Relaxed point defects in BaSm4SeSi3O12 (P-6)

Each is one defect in a periodic cell, named by the atoms that it adds and removes. Nearby atoms may have rearranged, and its site needn't be the most stable one. Unless it was free, the lattice is the bulk crystal's, which may come from another functional.

Sm in place of one Se atom (Ba4O48Se3Si12Sm17, charge +1), loosely relaxed in r2SCAN:
84
Lattice="9.8661 0 0 4.933 8.5443 0 0 0 13.9241" pbc="T T T"
Si 6.235 0.339 0.051
Si 2.112 2.97 0.051
Si 6.449 5.233 0.052
O 4.765 1.073 0.299
O 6.568 3.592 0.291
O 3.483 3.876 0.291
O 7.251 0.771 1.259
O 1.984 1.877 1.262
O 5.563 5.876 1.266
Ba 9.862 5.697 1.627
Sm 4.937 8.535 1.72
Sm 4.943 2.849 1.854
O 9.104 2.637 2.245
O 12.885 6.544 2.239
O 7.618 7.884 2.24
O 11.529 4.446 3.226
O 7.952 4.861 3.221
O 10.116 7.757 3.223
Si 8.143 3.257 3.423
Si 12.829 5.405 3.423
Si 8.636 8.403 3.422
O 3.858 1.501 3.48
O 6.643 2.572 3.48
O 4.307 4.449 3.484
Sm 7.265 0.02 3.624
Sm 1.329 2.236 3.622
Sm 6.224 6.266 3.626
O 9.011 3.058 4.787
O 12.572 6.258 4.788
O 8.029 7.754 4.789
Se 4.939 8.533 4.979
Ba 9.867 5.692 5.148
Sm 4.937 2.841 5.296
O 6.778 1.064 5.71
O 2.47 2.136 5.709
O 5.556 5.326 5.707
Sm 8.626 2.189 6.944
O 10.652 3.817 6.904
O 7.849 5.953 6.903
Sm 13.519 6.368 6.941
O 11.098 7.311 6.904
Sm 7.453 8.515 6.94
Si 6.083 0.358 7.022
O 4.601 1.082 7.01
Si 2.206 3.091 7.022
O 6.636 3.44 7.016
O 3.575 4.01 7.01
Si 6.513 5.084 7.022
O 6.794 0.961 8.361
O 2.367 2.171 8.358
O 5.63 5.404 8.355
Ba 9.868 5.693 8.629
Se 4.931 8.537 8.685
Sm 4.934 2.842 8.759
O 8.922 3.067 9.033
O 12.605 6.159 9.015
O 8.092 7.829 9.014
Si 8.058 3.423 10.357
O 11.425 4.295 10.449
O 7.874 5.039 10.433
Si 12.735 5.259 10.354
O 10.295 7.74 10.448
Si 8.806 8.393 10.352
Sm 7.409 0.044 10.497
O 4.002 1.473 10.46
Sm 1.261 2.1 10.492
O 6.588 2.722 10.461
O 4.213 4.336 10.463
Sm 6.121 6.391 10.494
O 9.041 2.946 11.571
O 12.668 6.366 11.552
O 7.88 7.783 11.552
Ba 9.865 5.694 12.099
Sm 4.931 2.844 12.239
Se 9.858 0.002 12.619
O 6.73 1.101 12.598
O 2.519 2.156 12.599
O 5.537 5.282 12.604
Sm 8.603 2.349 13.816
O 10.618 3.816 13.83
O 7.858 5.99 13.824
Sm 13.385 6.271 13.817
O 11.115 7.283 13.824
Sm 7.603 8.462 13.81

Sm in place of one Se atom (Ba4O48Se3Si12Sm17, charge +3, atomic moments summing to 1.4 μB), loosely relaxed in r2SCAN:
84
Lattice="9.8661 0 0 4.933 8.5443 0 0 0 13.9241" pbc="T T T"
Si 6.271 0.319 0.043
Si 2.08 2.948 0.043
Si 6.449 5.268 0.044
O 4.796 1.04 0.331
O 6.571 3.629 0.322
O 3.442 3.867 0.325
O 7.338 0.731 1.225
O 1.908 1.82 1.226
O 5.558 5.973 1.23
Ba 9.863 5.69 1.632
Sm 4.934 8.539 1.753
Sm 4.936 2.847 1.859
O 9.115 2.561 2.268
O 12.954 6.604 2.271
O 7.532 7.913 2.273
O 11.581 4.45 3.191
O 7.931 4.823 3.201
O 10.086 7.798 3.186
Si 8.146 3.222 3.428
Si 12.862 5.431 3.428
Si 8.597 8.418 3.428
O 3.811 1.521 3.464
O 6.648 2.524 3.463
O 4.35 4.481 3.466
Sm 7.205 0.02 3.644
Sm 1.354 2.287 3.641
Sm 6.246 6.221 3.641
O 9.031 3.056 4.782
O 12.561 6.273 4.786
O 8.025 7.739 4.79
Se 4.936 8.536 4.93
Ba 9.867 5.69 5.161
Sm 4.936 2.844 5.312
O 6.778 1.047 5.695
O 2.452 2.145 5.694
O 5.571 5.335 5.691
O 10.641 3.814 6.906
O 7.851 5.964 6.906
O 11.106 7.304 6.907
Si 6.084 0.352 7.018
O 4.601 1.077 6.998
Sm 8.63 2.204 6.963
Si 2.199 3.093 7.017
O 6.64 3.443 7.002
O 3.569 4.014 6.997
Si 6.518 5.089 7.017
Sm 13.504 6.363 6.96
Sm 7.465 8.505 6.959
O 6.794 0.969 8.349
O 2.375 2.169 8.347
O 5.624 5.4 8.344
Ba 9.868 5.692 8.636
Sm 4.935 2.843 8.75
Se 4.931 8.535 8.672
O 8.944 3.042 9.065
O 12.617 6.199 9.054
O 8.049 7.819 9.054
Si 8.054 3.413 10.366
O 11.438 4.294 10.447
O 7.868 5.028 10.434
Si 12.746 5.259 10.366
O 10.29 7.751 10.445
Si 8.801 8.402 10.365
Sm 7.392 0.044 10.458
O 3.987 1.483 10.456
Sm 1.273 2.114 10.455
O 6.587 2.701 10.457
O 4.23 4.344 10.458
Sm 6.133 6.376 10.454
O 9.016 2.948 11.606
O 12.674 6.336 11.596
O 7.905 7.803 11.597
Ba 9.864 5.691 12.08
Sm 4.935 2.844 12.205
O 6.737 1.106 12.6
O 2.527 2.145 12.603
O 5.527 5.284 12.606
Se 4.933 8.543 12.651
Sm 8.556 2.404 13.795
O 10.592 3.806 13.834
O 7.867 6.014 13.833
Sm 13.366 6.203 13.794
O 11.135 7.262 13.834
Sm 7.675 8.472 13.792

Sm in place of one Se atom (Ba4O48Se3Si12Sm17, charge +5), loosely relaxed in r2SCAN:
84
Lattice="9.8661 0 0 4.933 8.5443 0 0 0 13.9241" pbc="T T T"
Si 6.343 0.302 0.058
Si 2.036 2.897 0.054
Si 6.427 5.331 0.054
O 6.548 3.69 0.349
O 3.398 3.822 0.349
O 4.864 1.02 0.363
O 7.462 0.681 1.216
O 1.822 1.748 1.223
O 5.537 6.091 1.221
Ba 9.862 5.686 1.631
Sm 9.854 0 1.74
Sm 4.931 2.845 1.87
O 9.153 2.439 2.272
O 13.045 6.7 2.28
O 7.403 7.941 2.28
O 11.639 4.509 3.142
O 9.999 7.811 3.141
O 7.953 4.743 3.153
Si 8.175 3.145 3.416
Si 12.914 5.495 3.418
Si 8.512 8.429 3.419
O 3.762 1.53 3.464
O 6.663 2.472 3.455
O 4.385 4.52 3.466
Sm 7.086 0.005 3.692
Sm 1.4 2.383 3.68
Sm 6.306 6.135 3.675
Se 4.929 8.535 4.665
O 9.076 3.044 4.766
O 12.545 6.315 4.773
O 7.983 7.706 4.776
Ba 9.858 5.691 5.165
Sm 4.938 2.845 5.338
O 6.804 1.031 5.716
O 2.421 2.129 5.714
O 5.574 5.37 5.71
O 10.639 3.823 6.912
O 7.86 5.964 6.917
O 11.099 7.299 6.911
Si 6.082 0.347 7.034
O 4.602 1.076 6.981
Sm 8.634 2.221 6.971
Si 2.193 3.097 7.032
O 6.638 3.448 6.985
O 3.566 4.013 6.977
Si 6.523 5.095 7.032
Sm 13.492 6.362 6.972
Sm 7.477 8.494 6.972
O 6.775 0.981 8.362
O 2.394 2.181 8.361
O 5.622 5.383 8.356
Se 4.933 8.541 8.618
Sm 4.936 2.844 8.748
Ba 9.867 5.694 8.654
O 8.942 3.049 9.062
O 12.613 6.199 9.054
O 8.042 7.815 9.064
Sm 7.384 0.062 10.431
Sm 1.295 2.116 10.431
Si 8.049 3.401 10.364
Si 12.76 5.262 10.364
Sm 6.126 6.364 10.428
Si 8.794 8.413 10.366
O 3.973 1.496 10.466
O 6.585 2.682 10.467
O 11.457 4.293 10.466
O 4.247 4.35 10.467
O 7.857 5.014 10.455
O 10.285 7.769 10.458
O 9.015 2.912 11.599
O 12.706 6.352 11.592
O 7.888 7.821 11.601
Ba 9.862 5.691 12.06
Sm 4.937 2.848 12.191
O 6.787 1.121 12.627
O 2.524 2.097 12.627
O 5.493 5.311 12.626
Se 4.941 8.537 12.814
Sm 8.498 2.5 13.76
O 10.572 3.79 13.833
O 7.867 6.035 13.838
Sm 13.32 6.104 13.757
O 11.162 7.249 13.837
Sm 7.782 8.477 13.766

Sm in place of one Se atom (Ba4O48Se3Si12Sm17, charge +2, atomic moments summing to 0.7 μB), loosely relaxed in r2SCAN:
84
Lattice="9.8661 0 0 4.933 8.5443 0 0 0 13.9241" pbc="T T T"
Si 6.256 0.322 0.043
Si 2.104 2.962 0.04
Si 6.453 5.243 0.056
O 4.786 1.048 0.326
O 6.573 3.604 0.313
O 3.467 3.879 0.3
O 7.319 0.725 1.227
O 1.957 1.854 1.239
O 5.556 5.903 1.257
Ba 9.867 5.685 1.629
Sm 14.793 8.542 1.755
Sm 4.938 2.858 1.855
O 9.112 2.628 2.239
O 12.895 6.562 2.251
O 7.548 7.927 2.281
O 11.55 4.436 3.219
O 7.936 4.848 3.204
O 10.097 7.787 3.192
Si 8.143 3.246 3.412
Si 12.838 5.413 3.428
Si 8.616 8.422 3.433
O 3.835 1.522 3.475
O 6.648 2.54 3.458
O 4.324 4.466 3.476
Sm 7.235 0.015 3.632
Sm 1.337 2.26 3.63
Sm 6.22 6.247 3.632
O 9.02 3.054 4.771
O 12.561 6.272 4.782
O 8.04 7.757 4.801
Se 4.94 8.533 4.973
Ba 9.857 5.69 5.154
Sm 4.93 2.845 5.303
O 6.777 1.046 5.694
O 2.46 2.138 5.7
O 5.554 5.325 5.702
Sm 8.627 2.2 6.947
O 10.642 3.813 6.899
O 7.845 5.958 6.906
Sm 13.511 6.365 6.95
O 11.098 7.304 6.905
Si 6.082 0.353 7.017
O 4.601 1.08 7.005
Si 2.198 3.09 7.017
O 6.636 3.439 7.006
O 3.567 4.011 7.005
Si 6.511 5.084 7.019
Sm 7.456 8.51 6.955
O 6.795 0.963 8.351
O 2.365 2.168 8.352
O 5.626 5.398 8.351
Ba 9.868 5.69 8.633
Se 14.794 8.538 8.685
Sm 4.935 2.844 8.756
O 8.932 3.058 9.042
O 12.613 6.18 9.037
O 8.058 7.823 9.049
Si 8.061 3.42 10.359
O 11.436 4.295 10.45
O 7.873 5.036 10.432
Si 12.744 5.261 10.363
O 10.292 7.74 10.443
Si 8.806 8.398 10.366
Sm 7.397 0.044 10.477
O 4.002 1.479 10.456
Sm 1.265 2.11 10.474
O 6.592 2.713 10.456
O 4.228 4.346 10.465
Sm 6.128 6.381 10.475
O 9.041 2.952 11.579
O 12.672 6.352 11.578
O 7.905 7.801 11.594
Ba 9.86 5.688 12.089
Sm 4.946 2.844 12.22
Se 9.862 0.001 12.626
O 6.726 1.099 12.594
O 2.533 2.146 12.6
O 5.541 5.28 12.608
Sm 8.594 2.37 13.803
O 10.617 3.816 13.823
O 7.861 6.01 13.842
Sm 13.386 6.235 13.8
O 11.122 7.266 13.822
Sm 7.642 8.471 13.805

Sm in place of one Se atom (Ba4O48Se3Si12Sm17, charge +4, atomic moments summing to 0.7 μB), relaxed in r2SCAN:
84
Lattice="9.8661 0 0 4.933 8.5443 0 0 0 13.9241" pbc="T T T"
Si 2.077 2.923 0.037
Si 6.327 0.304 0.063
Si 6.451 5.289 0.051
O 6.586 3.65 0.339
O 3.429 3.853 0.339
O 4.863 1.047 0.366
O 7.435 0.67 1.233
O 1.881 1.779 1.205
O 5.545 5.998 1.231
Ba 9.859 5.653 1.626
Sm 9.867 0.012 1.738
Sm 4.936 2.879 1.871
O 9.131 2.53 2.268
O 12.976 6.644 2.285
O 7.422 7.958 2.275
O 10.014 7.792 3.138
O 11.594 4.47 3.175
O 7.913 4.794 3.176
Si 8.146 3.196 3.419
Si 12.866 5.458 3.432
Si 8.534 8.43 3.412
O 3.785 1.529 3.453
O 6.65 2.487 3.45
O 4.35 4.503 3.477
Sm 1.362 2.329 3.666
Sm 6.24 6.199 3.652
Sm 12.033 8.538 3.684
Se 9.836 0.005 4.819
O 9.034 3.061 4.774
O 12.528 6.294 4.785
O 7.99 7.735 4.774
Ba 9.836 5.684 5.167
Sm 4.923 2.852 5.321
O 6.77 1.035 5.696
O 2.439 2.138 5.699
O 5.56 5.354 5.7
O 10.632 3.812 6.902
O 7.844 5.971 6.913
O 11.088 7.303 6.908
Si 6.073 0.35 7.026
O 4.595 1.083 6.994
Sm 8.626 2.217 6.962
Si 2.19 3.094 7.02
O 6.634 3.447 6.988
O 3.56 4.015 6.988
Si 6.512 5.094 7.02
Sm 13.488 6.36 6.965
Sm 7.468 8.502 6.965
O 6.788 0.974 8.349
O 5.619 5.389 8.349
O 2.377 2.173 8.351
Ba 9.868 5.687 8.639
Sm 4.936 2.85 8.75
Se 4.933 8.536 8.651
O 8.947 3.041 9.063
O 12.619 6.208 9.063
O 8.048 7.82 9.06
Sm 7.39 0.047 10.44
Sm 1.29 2.12 10.441
Si 8.059 3.404 10.368
O 7.868 5.018 10.449
Si 12.757 5.265 10.372
Sm 6.133 6.36 10.443
O 10.296 7.753 10.448
Si 8.81 8.41 10.359
O 3.998 1.491 10.455
O 6.595 2.686 10.463
O 11.454 4.295 10.46
O 4.247 4.356 10.466
O 9.026 2.928 11.601
O 12.691 6.345 11.603
O 7.918 7.819 11.602
Ba 9.871 5.687 12.07
Sm 4.962 2.856 12.196
O 6.789 1.097 12.624
O 2.557 2.123 12.607
O 5.528 5.283 12.615
Se 4.976 8.522 12.733
Sm 8.562 2.425 13.782
O 10.597 3.79 13.819
O 7.868 6.043 13.843
Sm 13.355 6.165 13.784
O 11.135 7.252 13.847
Sm 7.798 8.487 13.76

Sm in place of one Ba atom (Ba3O48Se4Si12Sm17, charge +1), relaxed in r2SCAN:
84
Lattice="9.8661 0 0 4.933 8.5443 0 0 0 13.9241" pbc="T T T"
Si 5.99 0.312 0.076
Si 2.208 3.194 0.074
Si 6.6 5.037 0.074
O 10.795 4.159 0.178
O 8.071 5.668 0.179
O 10.731 7.267 0.178
O 6.747 0.94 1.393
O 2.37 2.223 1.39
O 5.674 5.377 1.39
Sm 9.869 5.694 1.705
Se 14.794 8.539 1.719
Sm 4.933 2.846 1.761
O 8.982 3.057 2.102
O 12.585 6.242 2.101
O 8.027 7.777 2.107
O 11.19 4.459 3.339
O 8.133 5.161 3.339
O 10.275 7.459 3.338
Si 8.111 3.519 3.404
Si 12.625 5.259 3.405
Si 8.864 8.301 3.407
O 4.248 1.344 3.457
Sm 11.005 2.186 3.474
O 6.576 3.004 3.457
O 3.974 4.189 3.456
Sm 6.267 6.46 3.474
Sm 12.333 8.434 3.478
O 8.987 3.03 4.692
O 12.61 6.262 4.693
O 8.008 7.789 4.699
Sm 4.933 2.848 5.185
Se 4.934 8.54 5.231
Ba 9.867 5.694 5.295
O 6.774 0.992 5.559
O 2.401 2.177 5.56
O 5.618 5.375 5.561
Si 6.116 0.367 6.932
O 4.61 1.044 6.95
Sm 8.637 2.193 6.947
Si 2.193 3.06 6.933
O 3.532 4.025 6.95
Si 6.489 5.117 6.932
Sm 13.513 6.386 6.949
Sm 7.443 8.508 6.949
O 6.663 3.477 6.95
O 10.608 3.753 6.969
O 7.813 6.031 6.971
O 11.177 7.309 6.97
O 5.551 5.387 8.25
O 6.816 1.044 8.251
O 2.427 2.114 8.251
Se 14.796 8.542 8.604
Sm 4.934 2.845 8.701
Ba 9.867 5.693 8.707
O 9.005 2.95 9.212
O 12.673 6.319 9.214
O 7.922 7.811 9.217
Sm 7.43 0 10.411
Sm 1.218 2.107 10.411
O 11.467 4.3 10.405
O 7.855 4.999 10.409
Sm 6.158 6.431 10.411
O 10.274 7.776 10.404
O 3.921 1.499 10.482
O 6.609 2.633 10.483
Si 8.066 3.387 10.474
O 4.276 4.396 10.48
Si 12.761 5.284 10.474
Si 8.775 8.405 10.476
O 8.964 3.027 11.793
O 12.625 6.235 11.797
O 8.022 7.81 11.8
Sm 4.934 2.846 12.182
Ba 9.867 5.692 12.16
Se 4.934 8.542 12.176
O 6.811 0.82 12.677
O 2.239 2.231 12.675
O 5.746 5.495 12.677
Sm 2.486 0.082 13.912
O 4.571 1.158 13.916
Sm 8.541 2.107 13.911
O 6.581 3.386 13.916
O 3.651 3.999 13.916
Sm 3.763 6.345 13.909

Si in place of one O atom (Ba4O47Se4Si13Sm16, charge +2), loosely relaxed in r2SCAN:
84
Lattice="9.8661 0 0 4.933 8.5443 0 0 0 13.9241" pbc="T T T"
O 4.586 1.003 0.01
O 7.646 6.126 0.002
O 6.5 3.651 0.18
O 6.784 1.029 1.323
O 2.399 2.148 1.324
Se 9.826 0.004 1.662
Ba 9.722 5.682 1.655
Sm 4.934 2.685 1.765
Si 5.131 6.253 1.879
O 13.253 5.993 1.987
O 9.036 2.921 2.172
O 7.983 7.835 2.325
O 11.454 4.414 3.265
O 10.442 7.666 3.341
Si 3.014 5.18 3.409
O 4.159 1.428 3.507
Sm 1.31 2.155 3.482
O 6.692 2.638 3.504
Si 8.166 3.339 3.491
O 4.176 4.062 3.511
Si 8.973 8.368 3.491
Sm 7.444 0.196 3.574
O 8.046 4.953 3.565
Sm 6.628 6.504 4.237
O 12.755 6.286 4.582
O 9.113 2.864 4.727
O 8.346 7.858 4.911
Ba 10.08 5.637 5.197
Se 0.079 0.031 5.35
Sm 4.972 2.808 5.267
O 2.443 2.184 5.597
O 6.825 1.035 5.66
O 5.485 5.227 5.735
O 7.726 6.038 6.764
Sm 13.505 6.354 6.925
O 11.163 7.303 6.888
Sm 2.559 0.025 7.044
Si 6.127 0.352 6.981
O 4.644 1.07 7.021
Sm 8.68 2.167 7.018
Si 2.189 3.065 6.964
O 10.608 3.76 6.969
O 3.536 3.997 7.005
Si 6.478 5.054 7.041
O 6.723 3.441 7.054
O 6.835 0.971 8.312
O 2.354 2.098 8.278
O 5.611 5.361 8.374
Ba 9.79 5.705 8.611
Sm 4.919 2.837 8.732
Se 14.753 8.475 8.676
O 12.518 6.1 8.933
O 8.977 2.916 9.226
O 7.959 7.784 9.158
Si 12.609 5.21 10.27
Sm 7.36 0.085 10.41
O 3.968 1.46 10.433
Sm 11.062 2.112 10.426
Si 8.025 3.423 10.449
O 4.036 4.238 10.407
O 11.254 4.321 10.411
O 7.877 5.038 10.371
Sm 6.174 6.474 10.411
O 10.259 7.712 10.417
Si 8.78 8.384 10.439
O 6.552 2.715 10.451
O 12.531 6.341 11.452
O 7.945 7.815 11.717
O 8.881 3.072 11.79
Se 9.818 0.036 12.227
Sm 4.854 2.848 12.156
Ba 9.753 5.701 12.156
O 5.509 5.337 12.416
O 6.771 1.052 12.605
O 2.372 2.14 12.592
Sm 13.309 6.375 13.497
Sm 2.488 0.003 13.916
Si 6.096 0.353 13.921
Sm 8.542 2.252 13.893
Si 2.175 3.091 13.917
O 10.627 3.844 13.905
O 3.543 4.025 13.875
Si 6.287 5.269 13.853
O 11.153 7.292 13.908

Si in place of one O atom (Ba4O47Se4Si13Sm16, charge +4), loosely relaxed in r2SCAN:
84
Lattice="9.8661 0 0 4.933 8.5443 0 0 0 13.9241" pbc="T T T"
Si 6.233 0.299 0.022
O 6.691 3.404 0.04
O 11.1 7.239 0.025
Sm 8.682 2.196 0.068
Si 2.228 3.173 0.102
O 10.617 3.78 0.09
O 3.572 4.115 0.082
Si 6.52 5.012 0.11
Sm 13.483 6.459 0.063
Sm 2.638 0.222 0.222
O 6.805 0.954 1.405
O 2.494 2.197 1.39
O 5.736 5.432 1.423
Se 0.051 0.052 1.635
Ba 9.851 5.69 1.745
Sm 4.986 2.776 1.809
O 8.087 7.765 2.146
O 8.93 3.022 2.195
O 12.642 6.282 2.172
O 4.116 4.249 3.407
O 11.34 4.346 3.444
Si 12.701 5.245 3.427
O 4.032 1.421 3.471
O 6.578 2.72 3.524
Si 8.04 3.438 3.499
O 7.911 5.057 3.514
Sm 6.202 6.493 3.502
O 10.304 7.657 3.54
Si 8.844 8.351 3.489
Sm 12.35 8.53 3.523
Sm 11.013 2.151 3.555
O 12.599 6.255 4.705
O 7.94 7.798 4.721
O 8.998 3.005 4.753
Sm 4.842 2.846 5.165
Ba 9.878 5.672 5.268
Se 14.789 8.529 5.298
O 5.549 5.361 5.408
O 6.865 0.937 5.673
O 2.324 2.108 5.663
Si 6.444 5.08 6.721
O 6.546 3.447 6.788
Sm 13.43 6.389 6.785
O 4.597 0.981 6.921
Sm 8.54 2.312 6.928
O 3.462 4.051 6.871
O 7.719 6.034 6.937
Sm 7.435 8.542 6.872
Si 6.112 0.33 6.979
Si 2.158 3.071 6.986
O 10.563 3.729 7.089
O 11.185 7.269 7.056
O 5.413 5.316 7.97
O 6.692 1.058 8.349
O 2.554 2.166 8.318
Se 9.816 0.404 8.636
Sm 4.949 2.771 8.639
Ba 9.758 5.738 8.672
O 8.38 3.566 9.05
O 13.054 6.479 9.295
O 7.796 7.707 9.394
Sm 5.707 6.498 9.695
O 11.506 4.386 10.229
Sm 7.403 0.093 10.434
Sm 1.5 2.138 10.42
O 4.28 4.329 10.363
Si 12.835 5.309 10.415
O 10.3 7.713 10.424
O 3.839 1.353 10.609
O 6.493 2.644 10.646
Si 7.873 3.514 10.564
Si 8.787 8.272 10.553
O 7.532 5.22 10.997
O 9.017 2.993 11.604
O 12.686 6.154 11.797
O 8.298 7.504 12.019
Se 5.475 8.129 12.119
Sm 4.802 2.908 12.207
Ba 10.186 5.548 12.192
Si 7.069 6.298 12.264
O 7.261 0.73 12.734
O 2.425 2.262 12.667
O 5.588 5.304 12.659
O 4.785 1.094 13.775

Si in place of one O atom (Ba4O47Se4Si13Sm16, charge -2), loosely relaxed in r2SCAN:
84
Lattice="9.8661 0 0 4.933 8.5443 0 0 0 13.9241" pbc="T T T"
Sm 2.364 0.162 0.038
O 4.564 0.993 0.019
Si 2.105 3.119 0.123
O 6.347 3.309 0.098
O 10.491 3.709 0.084
Si 6.29 4.984 0.07
Sm 13.513 6.46 0.099
O 3.305 4.177 0.267
O 6.766 0.947 1.357
O 2.349 2.166 1.437
O 5.465 5.277 1.479
Ba 9.856 5.767 1.709
Se 9.819 0.047 1.766
Sm 4.8 2.84 1.799
O 8.927 3.004 2.203
O 12.629 6.357 2.305
O 7.898 7.859 2.26
Sm 6.179 6.454 3.436
Sm 7.403 0.015 3.482
O 4.015 1.462 3.536
Sm 11.001 2.143 3.518
O 6.553 2.752 3.487
Si 8.035 3.432 3.486
O 4.083 4.284 3.536
O 11.33 4.351 3.451
O 7.908 5.053 3.488
Si 12.668 5.276 3.524
O 10.265 7.726 3.471
Si 8.782 8.395 3.511
O 8.963 2.973 4.75
O 12.574 6.222 4.841
O 8.005 7.79 4.8
Sm 4.926 2.865 5.211
Ba 9.848 5.707 5.237
Se 4.931 8.496 5.286
O 5.639 5.339 5.524
O 6.86 0.981 5.622
O 2.364 2.159 5.571
Si 6.098 0.378 6.942
O 4.652 1.174 6.887
Si 2.158 3.041 6.939
O 6.753 3.459 6.884
O 10.609 3.801 6.907
Si 6.539 5.1 6.878
O 7.855 5.997 6.93
O 11.066 7.327 6.944
Sm 7.475 8.523 6.94
Sm 8.683 2.124 6.969
O 3.524 3.961 6.978
Sm 3.691 6.338 6.954
O 5.558 5.325 8.146
O 2.251 2.029 8.207
O 6.814 0.995 8.29
Sm 5.115 2.947 8.657
Ba 9.907 5.675 8.674
O 8.516 7.938 8.804
Se 4.977 8.367 8.775
O 12.58 6.185 9.006
O 9.034 2.94 9.098
O 7.92 5.013 10.245
O 4.129 1.624 10.29
O 11.718 4.131 10.321
Si 3.042 5.244 10.287
Si 8.837 8.539 10.255
Si 8.145 3.411 10.379
O 4.446 4.431 10.35
Sm 7.398 0.03 10.494
Sm 1.321 1.921 10.459
O 6.686 2.675 10.454
O 10.207 7.786 10.726
Sm 6.201 6.337 10.922
O 7.495 8.375 11.153
O 12.809 6.317 11.527
O 9.083 3.014 11.65
Ba 10.347 5.461 12.056
Sm 4.889 2.796 12.169
Se 9.703 0.101 12.384
O 6.717 1.071 12.587
O 2.444 2.287 12.667
O 5.184 5.126 12.729
Si 7.903 6.146 13.309
Si 6.083 0.345 13.92
Sm 8.498 2.371 13.903
O 11.266 7.294 13.855

Si in place of one O atom (Ba4O47Se4Si13Sm16, charge +3, atomic moments summing to 0.6 μB), relaxed in r2SCAN:
84
Lattice="9.8661 0 0 4.933 8.5443 0 0 0 13.9241" pbc="T T T"
O 4.609 0.982 0.036
Si 2.181 3.078 0.001
O 7.649 6.11 0.045
O 6.529 3.618 0.185
O 6.846 0.993 1.304
O 2.368 2.117 1.325
Ba 9.761 5.685 1.667
Sm 4.946 2.641 1.76
Si 5.05 6.185 1.829
Se 4.967 8.415 1.758
O 13.219 5.974 1.975
O 9.059 2.872 2.194
O 7.993 7.822 2.333
O 11.478 4.389 3.299
Si 3.014 5.178 3.426
O 10.443 7.694 3.354
O 4.13 1.449 3.515
Sm 1.312 2.155 3.511
O 6.69 2.618 3.485
Si 8.159 3.334 3.484
O 4.261 4.145 3.461
O 8.001 4.951 3.507
Si 8.969 8.384 3.497
Sm 7.435 0.208 3.598
Sm 6.636 6.538 4.244
O 12.759 6.308 4.568
O 9.095 2.902 4.743
O 8.335 7.874 4.914
Ba 10.056 5.647 5.203
Se 0.075 0.049 5.349
Sm 4.981 2.822 5.268
O 2.438 2.195 5.599
O 6.818 1.053 5.66
O 5.484 5.24 5.715
O 7.718 6.054 6.727
Sm 13.5 6.357 6.921
O 11.156 7.315 6.876
Si 6.118 0.362 6.977
O 4.637 1.084 7.012
Sm 8.673 2.186 7.031
Si 2.189 3.08 6.965
O 6.716 3.457 7.045
O 10.607 3.774 6.968
O 3.547 3.998 6.986
Si 6.473 5.07 7.026
Sm 2.558 0.041 7.054
O 6.821 0.991 8.308
O 2.353 2.116 8.284
O 5.61 5.386 8.36
Ba 9.79 5.708 8.609
Sm 4.916 2.846 8.724
Se 14.733 8.483 8.699
O 12.496 6.044 8.882
O 8.975 2.925 9.238
O 7.944 7.779 9.163
Si 12.615 5.202 10.24
Sm 7.339 0.135 10.414
O 3.954 1.46 10.428
Sm 11.065 2.113 10.428
O 6.545 2.709 10.448
O 4.061 4.258 10.419
O 11.267 4.315 10.432
O 7.854 5.044 10.373
Sm 6.157 6.478 10.405
O 10.254 7.719 10.414
Si 8.771 8.382 10.438
Si 8.013 3.43 10.453
O 12.551 6.374 11.388
O 7.937 7.813 11.721
O 8.86 3.091 11.803
Sm 4.842 2.814 12.149
Ba 9.748 5.698 12.147
Se 9.809 0.047 12.314
O 5.502 5.353 12.47
O 6.757 1.067 12.592
O 2.391 2.134 12.597
Sm 13.268 6.325 13.417
Si 6.123 0.339 13.909
Sm 8.552 2.266 13.895
O 10.646 3.857 13.903
O 3.564 3.997 13.901
Si 6.33 5.218 13.858
O 11.17 7.276 13.879
Sm 7.445 8.542 13.921

Si in place of one O atom (Ba4O47Se4Si13Sm16, charge +1, atomic moments summing to 0.5 μB), loosely relaxed in r2SCAN:
84
Lattice="9.8661 0 0 4.933 8.5443 0 0 0 13.9241" pbc="T T T"
Si 6.085 0.34 0.011
O 4.569 0.971 0.001
Sm 8.566 2.237 0.005
O 11.179 7.277 0.015
Sm 7.378 8.498 0.057
O 6.775 1.037 1.327
O 2.416 2.176 1.333
Ba 9.685 5.694 1.661
Se 9.826 0.044 1.811
Sm 4.947 2.736 1.755
Si 5.242 5.894 1.811
O 3.464 5.87 1.948
O 8.946 3.105 2.141
O 8.03 7.839 2.3
O 11.392 4.482 3.265
Si 12.848 5.193 3.406
O 10.465 7.662 3.36
O 4.215 1.431 3.498
Sm 1.292 2.207 3.467
O 6.668 2.696 3.516
Si 8.121 3.433 3.505
Si 9.004 8.381 3.48
Sm 7.451 0.247 3.573
O 4.036 3.994 3.59
O 8.006 5.041 3.671
Sm 6.523 6.634 4.155
O 12.781 6.345 4.54
O 9.097 2.89 4.695
O 8.325 7.893 4.885
Ba 10.048 5.691 5.209
Sm 4.974 2.815 5.261
Se 0.067 0.093 5.41
O 2.442 2.173 5.6
O 6.835 1.053 5.68
O 5.506 5.291 5.719
O 7.762 6.056 6.827
Sm 13.521 6.358 6.92
O 11.186 7.317 6.905
Sm 2.561 0.021 7.047
Si 6.137 0.365 6.994
O 4.646 1.066 7.025
Sm 8.675 2.201 7.014
Si 2.193 3.062 6.959
O 6.718 3.47 7.026
O 10.62 3.776 6.951
O 3.548 3.99 6.991
Si 6.489 5.089 7.023
O 6.824 1 8.329
O 2.346 2.103 8.281
O 5.612 5.377 8.361
Ba 9.807 5.699 8.63
Sm 4.93 2.842 8.73
Se 14.728 8.492 8.709
O 12.516 6.05 8.914
O 8.976 2.962 9.196
O 7.956 7.777 9.173
Si 12.624 5.198 10.273
O 3.981 1.442 10.427
O 4.039 4.21 10.391
O 11.265 4.317 10.446
O 7.887 5.033 10.41
Sm 6.171 6.475 10.418
O 10.259 7.693 10.428
Sm 7.355 0.089 10.451
Sm 11.046 2.11 10.455
O 6.567 2.706 10.453
Si 8.039 3.416 10.452
Si 8.78 8.369 10.455
O 12.57 6.343 11.442
O 7.943 7.802 11.733
O 8.926 3.008 11.754
Se 9.834 0.029 12.25
Sm 4.851 2.816 12.158
Ba 9.778 5.687 12.187
O 5.5 5.316 12.358
O 6.765 0.999 12.6
O 2.335 2.083 12.605
Sm 13.369 6.391 13.516
O 3.515 4.017 13.791
Si 6.287 5.169 13.784
Si 2.165 3.075 13.901
O 6.526 3.533 13.903
O 10.612 3.821 13.907
O 7.659 6.016 13.888
